Computed properties of Nb4As2O (P-6m2)

Nb4As2O was modelled from V4P2O (P-6m2; itself a randomly generated crystal) by replacing V by Nb, then replacing P by As.

Method
VASP relaxed the cell in PBEsol, with PBE PAW potentials (O, As, Nb_sv), a 520 eV cutoff, Gaussian smearing of 0.1 eV. A copy was also relaxed with the machine-learned potential MACE-MPA-0.

Computing times, on virtual CPUs of a shared server
Method | k-points | One run
PBEsol (VASP) | 12×12×4 | 4.1 min on 2 CPUs
MS2 (VASP) | 12×12×4 | 2.6 min on 12 CPUs
MACE-MPA-0 | n/a | under 1 s on 1 CPU
One run is the wall time to compute the 7-atom cell from scratch, at fixed geometry with those k-points, plus any analysis of its bands, orbitals and charges, which differs between methods.

The density of states is a broadened average over interpolated bands, and can be 20% or more from the value at the Fermi level itself.

Structure
The crystal is hexagonal (P-6m2). Its primitive cell in extended XYZ format, in Å:
7
Lattice="3.4738 0 0 -1.7369 3.0084 0 0 0 10.9738" pbc="T T T"
O 1.737 1.003 5.487
As 0 2.006 9.288
As 0 2.006 1.686
Nb 0 0 0
Nb 1.737 1.003 7.61
Nb 0 2.006 5.487
Nb 1.737 1.003 3.364

Properties
Formation energy (eV/atom): PBEsol gives −0.736, MACE-MPA-0 gives −0.567
Volume per atom (Å³): PBEsol gives 16.38, MACE-MPA-0 gives 16.42
Bulk modulus (GPa): MACE-MPA-0 gives 133
Density of states at E_F (states/eV per atom): PBEsol gives 0.35

It has no band gap in PBEsol, and the states at the Fermi level are mainly Nb d.

Stability
At 0 K, MACE-MPA-0 finds it unstable, with imaginary vibration at the zone centre (down to 30i cm⁻¹).